Relaxed structures from a DFT study of these cases:
- a 2-atom Mo cluster on monolayer h-BN
- a single Mo adatom on monolayer h-BN
- a 3-atom Mo cluster on monolayer h-BN
- a 4-atom Mo cluster on monolayer h-BN
- a 5-atom Mo cluster on monolayer h-BN
- a 6-atom Mo cluster on monolayer h-BN

They can include metastable forms and reference structures, such as a clean host or a free molecule. Learned potentials proposed many of the starting structures, and made any amorphous part.

A slab (B25Mo5N25), relaxed in r2SCAN+rVV10:
55
Lattice="12.4975 0 0 6.2488 10.8232 0 0 0 18.5" pbc="T T F"
B 10.001 0 1.949
N 8.75 0.721 1.94
N 11.248 0.721 1.944
B 8.751 2.164 1.938
B 11.249 2.164 1.931
N 9.998 2.886 1.922
N 12.498 2.886 1.933
B 7.5 4.33 1.95
B 10 4.328 1.928
B 12.499 4.328 1.931
N 8.749 5.049 1.941
N 11.248 5.05 1.923
N 13.747 5.052 1.944
B 11.249 6.491 1.947
B 13.746 6.494 1.946
N 12.496 7.217 1.945
N 13.745 9.381 1.949
B 12.501 0.009 2.019
N 6.254 0.723 2.008
B 1.245 2.158 2.003
B 6.254 2.169 1.995
N 2.5 2.888 2.021
N 5.005 2.893 2.013
N 7.501 2.887 1.953
B 4.999 4.336 1.978
B 14.995 4.33 1.977
N 3.748 5.052 1.974
N 6.249 5.051 1.956
B 6.244 6.49 1.974
B 8.749 6.489 1.977
B 16.244 6.494 1.969
N 4.997 7.215 1.984
N 7.495 7.206 1.993
N 9.998 7.212 1.984
N 14.995 7.216 1.955
B 12.495 8.659 1.958
B 14.995 8.658 1.954
B 17.492 8.658 2.005
N 11.245 9.383 2.002
N 16.245 9.379 1.966
B 13.753 10.822 1.963
N 1.243 0.726 2.053
B 3.754 2.188 2.093
B 7.483 8.642 2.085
B 10.007 8.644 2.115
N 6.245 9.379 2.065
B 11.265 10.82 2.095
N 3.773 0.743 2.272
N 8.736 9.352 2.255
B 2.479 0.016 2.424
Mo 3.569 0.617 4.592
Mo 8.524 9.579 4.564
Mo 10.401 9.236 5.844
Mo 1.675 1.01 5.892
Mo 9.124 10.536 7.221

A slab (B25Mo5N25), relaxed in PBEsol:
55
Lattice="12.5185 0 0 6.2592 10.8413 0 0 0 18.5311" pbc="T T F"
N 15.027 7.225 1.741
N 3.76 5.059 1.798
B 3.76 6.502 1.771
B 13.781 6.505 1.814
N 5.01 7.224 1.798
N 12.524 7.231 1.831
B 12.517 8.674 1.821
B 15.027 8.664 1.814
N 13.77 9.389 1.831
B 5.002 0.001 1.891
N 3.753 0.723 1.921
N 6.252 0.724 1.942
B 3.759 2.17 1.923
N 5.004 2.893 1.902
B 2.514 4.343 1.888
B 5.009 4.338 1.863
N 6.256 5.061 1.898
N 13.791 5.069 1.912
B 6.259 6.502 1.864
N 7.508 7.23 1.904
N 10.01 7.234 1.944
B 5.007 8.661 1.889
B 7.512 8.669 1.925
B 10.011 8.677 1.892
N 8.761 9.398 1.922
N 11.265 9.397 1.85
N 16.276 9.373 1.912
B 6.254 2.178 2.001
N 2.51 2.894 1.975
B 8.752 6.505 2.003
B 11.27 6.534 1.956
N 6.26 9.389 1.976
B 8.765 10.84 1.966
B 13.747 10.824 1.953
N 1.256 0.721 2.087
B 1.278 2.166 2.132
B 7.499 4.344 2.075
B 6.274 10.82 2.133
N 8.74 0.695 2.162
N 7.483 2.902 2.16
N 8.74 5.079 2.162
N 11.28 5.093 2.165
B 16.259 10.783 2.25
N 10.01 2.894 2.264
B 12.562 4.379 2.25
N 11.276 0.683 2.353
B 8.726 2.16 2.394
N 12.558 2.903 2.355
B 10.004 4.373 2.395
B 11.265 2.169 2.539
Mo 8.757 0.613 4.392
Mo 9.954 2.924 4.411
Mo 11.361 5.116 4.397
Mo 10.836 0.66 4.579
Mo 12.358 3.293 4.584

A slab (B25Mo5N25), relaxed in rev-vdW-DF2:
55
Lattice="12.5465 0 0 6.2732 10.8656 0 0 0 18.5725" pbc="T T F"
N 3.768 5.07 1.822
B 3.767 6.517 1.791
B 13.809 6.519 1.817
N 5.021 7.24 1.819
N 12.55 7.247 1.831
N 15.059 7.242 1.753
B 12.544 8.694 1.825
B 15.06 8.685 1.808
N 13.8 9.412 1.824
B 5.014 0.001 1.907
N 3.762 0.725 1.941
N 6.267 0.725 1.948
B 3.767 2.174 1.942
N 5.015 2.899 1.925
B 5.02 4.348 1.889
B 2.518 4.351 1.898
N 6.27 5.073 1.925
N 13.817 5.078 1.905
B 6.272 6.517 1.888
N 7.525 7.246 1.926
B 5.018 8.682 1.888
B 7.529 8.689 1.94
B 10.035 8.696 1.909
N 8.781 9.419 1.941
N 11.29 9.418 1.865
N 16.312 9.4 1.889
B 13.78 10.85 1.944
B 6.268 2.182 2.011
N 2.514 2.9 1.983
B 8.772 6.519 2.017
B 11.295 6.546 1.959
N 10.034 7.249 1.955
N 6.274 9.411 1.976
B 8.785 10.864 1.982
N 1.258 0.722 2.091
B 1.278 2.171 2.13
B 7.517 4.353 2.087
B 6.287 10.847 2.123
N 8.762 0.697 2.15
N 7.503 2.907 2.159
B 12.585 4.381 2.217
N 8.762 5.088 2.167
N 11.306 5.103 2.173
B 16.3 10.816 2.197
N 11.299 0.686 2.334
N 10.034 2.9 2.278
N 12.584 2.91 2.346
B 8.749 2.164 2.377
B 10.028 4.38 2.392
B 11.292 2.172 2.528
Mo 8.77 0.603 4.448
Mo 9.98 2.918 4.454
Mo 11.383 5.126 4.468
Mo 10.848 0.633 4.632
Mo 12.393 3.308 4.642

A slab (B25Mo5N25), relaxed in PBEsol:
55
Lattice="12.5185 0 0 6.2592 10.8413 0 0 0 18.5311" pbc="T T F"
B 0.003 0.002 1.92
B 2.503 0.002 1.884
N 1.252 0.724 1.875
N 3.752 0.725 1.876
B 1.252 2.166 1.88
B 3.756 2.167 1.871
B 6.258 2.168 1.932
B 11.267 2.167 1.944
N 2.504 2.889 1.871
N 5.008 2.89 1.892
N 12.518 2.888 1.911
B 2.505 4.328 1.931
B 5.013 4.331 1.926
B 7.512 8.675 1.936
N 6.263 9.399 1.944
N 8.76 9.398 1.913
B 5 -0.001 1.957
N 6.253 0.73 1.959
N 11.271 0.726 1.951
B 8.763 2.172 2.01
N 7.511 2.891 1.966
N 10.014 2.89 1.982
B 7.511 4.336 1.963
B 10.009 4.332 1.993
B 12.517 4.327 1.967
N 3.759 5.05 1.951
N 13.77 5.045 1.989
N 6.261 5.059 1.952
N 8.762 5.059 1.989
N 11.263 5.05 2.014
B 3.776 6.49 2.035
B 6.263 6.505 1.981
B 8.759 6.505 1.993
N 5.016 7.229 2.036
N 7.511 7.228 1.966
N 10.007 7.23 2.03
B 5.014 8.683 2.043
B 10.012 8.684 1.995
B 7.502 0.015 2.07
B 10.028 0 2.055
N 8.767 0.728 2.089
B 11.247 6.494 2.054
N 12.5 7.214 2.149
N 11.249 9.409 2.052
N 16.297 9.41 2.142
B 13.772 6.478 2.17
N 15.042 7.201 2.175
N 13.767 9.427 2.223
B 12.498 8.695 2.345
B 15.036 8.684 2.416
Mo 12.605 7.437 4.395
Mo 14.836 7.367 4.439
Mo 14.36 9.593 4.623
Mo 12.074 9.349 5.739
Mo 13.89 8.7 6.717

A slab (B25Mo5N25), relaxed in rev-vdW-DF2:
55
Lattice="12.5465 0 0 6.2732 10.8656 0 0 0 18.5725" pbc="T T F"
B 0.003 0.002 1.941
B 2.509 0.002 1.899
B 5.012 -0.001 1.942
N 1.255 0.726 1.898
N 3.761 0.727 1.885
N 6.268 0.73 1.946
B 1.255 2.171 1.899
B 3.764 2.171 1.886
B 6.272 2.173 1.939
N 2.509 2.896 1.887
N 5.019 2.897 1.907
N 12.546 2.895 1.928
B 2.511 4.338 1.934
B 5.023 4.341 1.942
N 8.78 9.419 1.925
B 7.52 0.012 2.048
N 11.297 0.728 1.966
B 8.782 2.176 2.02
B 11.292 2.172 1.961
N 7.528 2.898 1.981
N 10.037 2.897 1.998
B 7.527 4.346 1.985
B 10.032 4.342 2.007
B 12.545 4.338 1.97
N 3.767 5.062 1.958
N 6.274 5.07 1.973
N 8.781 5.07 2.008
N 11.289 5.062 2.018
N 13.8 5.059 1.978
B 3.783 6.506 2.039
B 6.277 6.52 2
B 8.778 6.52 2.006
N 5.025 7.245 2.046
N 7.528 7.245 1.986
N 10.03 7.246 2.027
B 5.024 8.702 2.05
B 7.529 8.694 1.954
B 10.035 8.702 1.985
N 6.277 9.42 1.963
N 11.278 9.427 2.021
B 10.05 -0.001 2.055
N 8.786 0.729 2.083
B 11.274 6.509 2.05
B 13.804 6.495 2.145
N 12.53 7.231 2.145
N 16.331 9.43 2.136
N 15.073 7.218 2.179
N 13.797 9.444 2.191
B 12.528 8.715 2.297
B 15.067 8.705 2.404
Mo 12.623 7.481 4.427
Mo 14.863 7.411 4.482
Mo 14.389 9.652 4.65
Mo 12.082 9.413 5.775
Mo 13.909 8.765 6.761

A slab (B25Mo6N25), relaxed in r2SCAN+rVV10:
56
Lattice="12.4975 0 0 6.2488 10.8232 0 0 0 18.5" pbc="T T F"
B 0 0 1.934
B 2.499 0.003 1.926
N 1.249 0.721 1.915
N 3.749 0.722 1.915
N 6.249 0.721 1.933
N 11.248 0.72 1.944
B 1.252 2.163 1.926
B 3.75 2.165 1.911
B 6.248 2.164 1.931
N 2.5 2.886 1.914
N 4.999 2.886 1.915
B 4.999 4.329 1.93
B 14.996 4.33 1.934
N 3.749 5.051 1.932
N 6.248 9.381 1.944
B 11.247 10.822 1.936
B 7.498 0.004 1.96
B 9.998 0.001 1.952
N 8.748 0.721 1.95
B 8.745 2.163 1.967
B 11.248 2.16 1.974
N 7.498 2.886 1.952
N 9.997 2.88 2.006
N 12.498 2.881 1.967
B 7.498 4.329 1.974
N 8.746 5.049 2.035
N 13.748 5.05 1.979
N 6.248 5.051 1.952
B 3.753 6.492 1.959
B 6.246 6.492 1.967
N 4.999 7.215 1.95
N 7.493 7.217 2.007
N 15.002 7.217 2.002
B 5 8.658 1.953
B 7.495 8.661 1.975
B 15.002 8.662 1.989
N 8.744 9.383 1.969
N 11.247 9.381 1.981
N 13.751 9.383 2.003
N 16.249 9.381 1.958
B 9.992 4.318 2.101
B 12.506 4.319 2.067
B 8.736 6.493 2.102
B 13.754 6.491 2.06
B 9.994 8.67 2.069
B 12.499 8.666 2.062
N 12.527 7.232 2.228
N 11.25 5.02 2.263
N 9.972 7.232 2.265
B 11.258 6.5 2.563
Mo 11.255 5.226 4.615
Mo 10.158 7.133 4.618
Mo 12.806 7.389 4.721
Mo 12.823 5.8 6.447
Mo 11.444 8.198 6.451
Mo 10.685 6.166 7.145

A slab (B25Mo6N25, net moment 2 μB), relaxed in r2SCAN+rVV10:
56
Lattice="12.4975 0 0 6.2488 10.8232 0 0 0 18.5" pbc="T T F"
B 11.254 2.16 1.839
N 12.501 2.885 1.844
N 12.495 7.22 1.798
B 12.496 8.662 1.814
N 13.744 9.384 1.801
B 0.003 0.005 1.922
B 2.502 0.003 1.94
B 10.001 0 1.859
N 1.251 0.721 1.911
N 3.748 0.718 1.921
N 6.248 0.717 1.913
N 8.751 0.715 1.865
N 11.252 0.718 1.856
B 1.251 2.163 1.898
N 10.006 2.879 1.854
B 10.019 4.319 1.925
B 12.501 4.327 1.851
N 11.256 5.053 1.866
N 13.742 5.054 1.879
B 11.252 6.502 1.873
B 13.74 6.501 1.853
N 14.979 7.226 1.904
B 10.007 8.662 1.949
B 14.987 8.662 1.857
N 11.248 9.382 1.853
N 16.244 9.383 1.89
B 11.246 10.822 1.895
B 13.745 10.821 1.858
B 8.763 2.149 1.962
B 3.753 2.158 1.999
N 2.497 2.883 1.966
B 14.974 4.321 1.999
N 10.013 7.225 1.98
B 17.488 8.681 2.04
N 6.252 9.385 2.027
N 8.752 9.382 2.004
B 6.237 2.148 2.073
N 4.993 2.864 2.114
N 8.787 5.047 2.137
B 7.506 8.682 2.123
N 7.514 2.849 2.173
N 3.712 5.051 2.215
B 16.2 6.515 2.214
N 4.973 7.248 2.249
N 6.243 5.037 2.315
B 8.787 6.507 2.255
B 4.975 4.301 2.385
B 7.525 4.302 2.405
N 7.517 7.238 2.351
B 6.235 6.507 2.529
Mo 6.194 4.867 4.514
Mo 8.983 5.037 4.453
Mo 3.764 5.267 4.517
Mo 4.772 7.171 4.529
Mo 7.767 3.163 4.63
Mo 7.543 6.92 4.568

A slab (B25Mo6N25, net moment 2 μB), relaxed in r2SCAN+rVV10:
56
Lattice="12.4975 0 0 6.2488 10.8232 0 0 0 18.5" pbc="T T F"
N 11.238 0.718 1.849
N 8.753 5.052 1.809
B 8.752 6.494 1.822
N 7.504 7.215 1.803
B 17.494 8.657 1.848
N 16.244 9.378 1.838
B 16.24 10.82 1.833
N 8.744 0.72 1.851
B 8.747 2.163 1.858
N 7.504 2.887 1.89
N 9.991 2.887 1.867
B 7.507 4.336 1.863
B 9.998 4.332 1.864
N 6.268 5.061 1.908
N 11.244 5.054 1.92
B 6.259 6.496 1.857
B 11.247 6.496 1.901
N 5.004 7.218 1.881
N 10 7.214 1.861
N 12.495 7.218 1.924
B 7.504 8.65 1.873
B 12.499 8.655 1.939
B 14.995 8.659 1.894
N 6.247 9.372 1.862
N 13.746 9.379 1.907
B 13.75 10.818 1.917
B 18.727 10.81 1.921
N 6.251 0.717 2.022
B 6.273 2.161 2.038
B 11.227 2.159 1.96
B 13.74 6.495 2
B 16.252 6.518 1.999
N 14.996 7.219 1.965
B 9.996 8.649 1.951
N 8.749 9.362 1.978
N 11.248 9.376 2.003
N 1.227 0.69 2.136
B 12.489 4.348 2.076
N 13.731 5.068 2.114
B 11.265 10.805 2.119
N 5.041 2.892 2.246
N 12.457 2.891 2.174
B 5.041 4.359 2.219
N 3.767 5.083 2.215
N 3.759 0.694 2.347
N 2.491 2.897 2.312
B 8.74 10.784 2.251
B 13.711 2.155 2.405
B 14.984 4.364 2.383
B 3.768 2.17 2.526
Mo 1.126 0.525 4.454
Mo 2.374 3.025 4.512
Mo 5.08 3.108 4.525
Mo 3.93 4.932 4.514
Mo 3.478 0.83 4.566
Mo 12.61 2.515 4.624

A slab (B25Mo6N25), relaxed in r2SCAN+rVV10:
56
Lattice="12.4975 0 0 6.2488 10.8232 0 0 0 18.5" pbc="T T F"
N 8.752 5.051 1.939
N 11.244 5.051 1.939
B 8.751 6.493 1.916
B 11.245 6.494 1.917
B 16.247 6.508 1.931
N 7.503 7.218 1.919
N 9.998 7.216 1.899
N 12.493 7.218 1.919
B 7.499 8.657 1.924
B 9.998 8.657 1.905
B 12.497 8.657 1.924
N 8.748 9.378 1.914
N 11.248 9.378 1.914
N 13.747 9.38 1.95
B 9.998 0 1.979
N 1.247 0.715 2.003
N 3.749 0.71 1.984
N 6.251 0.715 2.004
N 8.749 0.72 1.992
N 11.247 0.72 1.992
B 8.752 2.164 2.004
B 11.244 2.164 2.004
N 7.504 2.886 2.041
N 9.998 2.885 1.983
N 12.492 2.886 2.041
B 7.501 4.337 2.006
B 9.998 4.33 1.951
B 12.495 4.337 2.006
N 3.749 5.078 2.047
N 6.267 5.058 2.041
N 13.729 5.058 2.041
B 6.262 6.489 1.975
B 13.734 6.489 1.975
N 5.005 7.22 1.969
N 14.991 7.22 1.969
B 5.002 8.663 1.96
B 14.995 8.663 1.96
N 6.249 9.38 1.951
N 16.247 9.38 1.961
B 8.747 10.816 1.964
B 11.249 10.815 1.964
B 13.751 10.82 1.98
B 18.743 10.819 1.98
B 6.266 2.154 2.069
B 13.73 2.154 2.068
B 3.749 2.137 2.171
N 2.486 2.868 2.204
N 5.012 2.868 2.204
B 5.007 4.359 2.324
B 14.989 4.359 2.324
Mo 3.749 5.534 4.354
Mo 2.662 3.114 4.484
Mo 4.837 3.114 4.485
Mo 5.141 4.958 6.191
Mo 14.854 4.956 6.191
Mo 3.749 3.449 7.091

A slab (B25Mo6N25, net moment 2 μB), relaxed in PBEsol:
56
Lattice="12.5185 0 0 6.2592 10.8413 0 0 0 18.5311" pbc="T T F"
N 11.251 0.717 1.845
N 8.771 5.061 1.823
B 8.769 6.505 1.826
N 7.518 7.226 1.806
B 17.522 8.67 1.843
N 6.256 9.383 1.842
N 16.27 9.392 1.827
B 16.265 10.837 1.828
N 8.757 0.721 1.855
B 8.762 2.166 1.872
N 7.519 2.894 1.91
N 10.008 2.892 1.891
B 7.522 4.343 1.887
B 10.016 4.339 1.881
N 11.264 5.063 1.934
B 6.271 6.507 1.88
B 11.267 6.507 1.901
N 5.013 7.229 1.9
N 10.018 7.226 1.857
N 12.515 7.232 1.919
B 7.516 8.664 1.863
B 10.014 8.664 1.947
B 12.519 8.671 1.934
B 15.02 8.673 1.886
N 13.768 9.395 1.9
B 13.772 10.836 1.92
B 18.756 10.826 1.883
N 6.263 0.717 2.035
B 11.242 2.158 1.988
N 6.284 5.072 1.952
B 13.763 6.509 2
B 16.28 6.532 2.026
N 15.022 7.232 1.967
N 8.764 9.377 1.974
N 11.266 9.393 2.003
N 1.228 0.689 2.058
B 6.287 2.164 2.057
B 12.511 4.357 2.097
N 13.754 5.081 2.118
B 11.283 10.825 2.13
N 5.049 2.896 2.244
N 12.478 2.895 2.198
B 8.751 10.803 2.235
N 3.762 0.702 2.349
N 2.494 2.907 2.278
B 5.055 4.367 2.262
N 3.774 5.092 2.253
B 13.741 2.144 2.394
B 15.006 4.37 2.373
B 3.769 2.182 2.517
Mo 1.091 0.573 4.341
Mo 3.44 0.858 4.529
Mo 12.614 2.524 4.524
Mo 2.359 3.033 4.487
Mo 5.049 3.059 4.477
Mo 3.926 4.893 4.498

A slab (B25Mo6N25, net moment 2 μB), relaxed in rev-vdW-DF2:
56
Lattice="12.5465 0 0 6.2732 10.8656 0 0 0 18.5725" pbc="T T F"
N 8.788 5.072 1.825
B 8.787 6.519 1.836
N 7.534 7.244 1.813
B 17.562 8.691 1.849
N 6.271 9.408 1.849
N 16.308 9.414 1.847
B 16.304 10.862 1.848
N 8.777 0.722 1.869
N 11.281 0.721 1.865
B 8.782 2.171 1.869
N 7.534 2.899 1.893
N 10.031 2.898 1.883
B 10.037 4.348 1.88
B 7.537 4.352 1.87
N 6.291 5.08 1.92
N 11.289 5.073 1.934
B 6.283 6.522 1.866
B 11.292 6.521 1.915
N 5.023 7.245 1.89
N 10.04 7.243 1.876
N 12.544 7.247 1.937
B 7.532 8.686 1.869
B 15.055 8.693 1.905
N 13.8 9.416 1.926
B 13.803 10.861 1.938
B 18.803 10.853 1.903
N 6.275 0.719 2.046
B 6.297 2.17 2.045
B 11.271 2.167 1.981
B 13.795 6.522 2.001
B 16.315 6.542 2.013
N 15.055 7.247 1.97
B 10.037 8.684 1.962
B 12.548 8.69 1.956
N 8.784 9.402 1.978
N 11.292 9.414 2.023
N 1.233 0.693 2.104
B 12.539 4.363 2.084
N 13.788 5.087 2.105
B 11.308 10.849 2.148
N 5.058 2.903 2.243
N 12.509 2.902 2.195
B 5.06 4.372 2.211
N 3.781 5.099 2.235
B 8.772 10.831 2.23
N 2.499 2.912 2.312
B 15.042 4.376 2.344
N 3.769 0.701 2.378
B 13.767 2.155 2.417
B 3.78 2.186 2.537
Mo 1.115 0.577 4.483
Mo 5.089 3.097 4.545
Mo 3.469 0.873 4.598
Mo 2.378 3.056 4.556
Mo 3.959 4.918 4.565
Mo 12.661 2.526 4.65

A slab (B25Mo6N25), relaxed in PBEsol:
56
Lattice="12.5185 0 0 6.2592 10.8413 0 0 0 18.5311" pbc="T T F"
B 10.015 4.337 1.928
N 8.767 5.06 1.919
N 11.263 5.06 1.919
B 8.766 6.504 1.9
B 11.264 6.504 1.9
B 16.274 6.52 1.95
N 7.516 7.23 1.911
N 10.015 7.228 1.882
N 12.514 7.23 1.911
B 7.512 8.671 1.92
B 10.015 8.671 1.9
B 12.518 8.671 1.92
N 6.26 9.396 1.949
N 8.763 9.394 1.915
N 11.267 9.394 1.915
N 13.769 9.396 1.949
B 10.015 0 1.968
N 1.249 0.715 2.016
N 3.756 0.709 2.027
N 6.262 0.715 2.016
N 8.764 0.721 1.981
N 11.266 0.722 1.981
B 8.767 2.168 1.99
B 11.263 2.168 1.99
N 7.519 2.89 2.037
N 10.015 2.89 1.961
N 12.511 2.89 2.037
B 7.513 4.345 2.003
B 12.516 4.345 2.002
B 6.273 6.499 1.983
B 13.756 6.499 1.983
N 5.015 7.234 1.985
N 15.015 7.233 1.984
B 5.01 8.678 1.963
B 15.02 8.678 1.963
N 16.274 9.396 1.958
B 8.762 10.833 1.983
B 11.268 10.833 1.982
B 13.774 10.838 1.978
B 18.774 10.838 1.978
B 6.279 2.157 2.082
B 13.751 2.157 2.082
N 3.756 5.087 2.059
N 6.279 5.067 2.058
N 13.751 5.067 2.058
B 3.756 2.139 2.225
N 2.487 2.873 2.226
N 5.024 2.873 2.226
B 5.016 4.368 2.356
B 15.014 4.368 2.355
Mo 3.755 5.536 4.317
Mo 2.664 3.121 4.46
Mo 4.847 3.121 4.46
Mo 5.14 4.964 6.159
Mo 14.889 4.963 6.159
Mo 3.756 3.452 7.056

A slab (B25Mo6N25), relaxed in rev-vdW-DF2:
56
Lattice="12.5465 0 0 6.2732 10.8656 0 0 0 18.5725" pbc="T T F"
N 8.786 5.072 1.942
N 11.288 5.072 1.942
B 8.785 6.519 1.921
B 11.289 6.519 1.921
B 16.31 6.533 1.939
N 7.533 7.246 1.924
N 10.037 7.245 1.906
N 12.542 7.246 1.924
B 7.529 8.691 1.932
B 10.037 8.69 1.915
B 12.545 8.691 1.932
N 8.782 9.415 1.926
N 11.292 9.415 1.926
B 10.037 -0.001 1.987
N 1.252 0.718 2.015
N 3.764 0.714 2.005
N 6.276 0.718 2.015
N 8.783 0.723 2
N 11.291 0.723 2
B 8.786 2.173 2.008
B 11.288 2.173 2.008
N 7.534 2.897 2.045
N 10.037 2.897 1.986
N 12.54 2.897 2.045
B 10.037 4.347 1.954
B 7.53 4.354 2.008
B 12.544 4.354 2.007
N 6.291 5.077 2.046
N 13.784 5.077 2.046
B 6.286 6.514 1.979
B 13.788 6.514 1.978
N 5.026 7.249 1.975
N 15.049 7.249 1.975
B 5.021 8.696 1.967
B 15.053 8.696 1.967
N 6.274 9.417 1.959
N 13.8 9.417 1.959
N 16.311 9.417 1.968
B 8.782 10.858 1.978
B 11.293 10.858 1.978
B 13.805 10.862 1.989
B 18.816 10.862 1.989
B 6.292 2.162 2.079
B 13.783 2.162 2.079
N 3.764 5.096 2.056
B 3.764 2.147 2.193
N 2.495 2.881 2.217
N 5.033 2.881 2.218
B 5.027 4.375 2.33
B 15.047 4.375 2.33
Mo 3.764 5.565 4.348
Mo 2.669 3.132 4.492
Mo 4.859 3.133 4.492
Mo 5.162 4.995 6.196
Mo 14.912 4.994 6.196
Mo 3.764 3.477 7.103
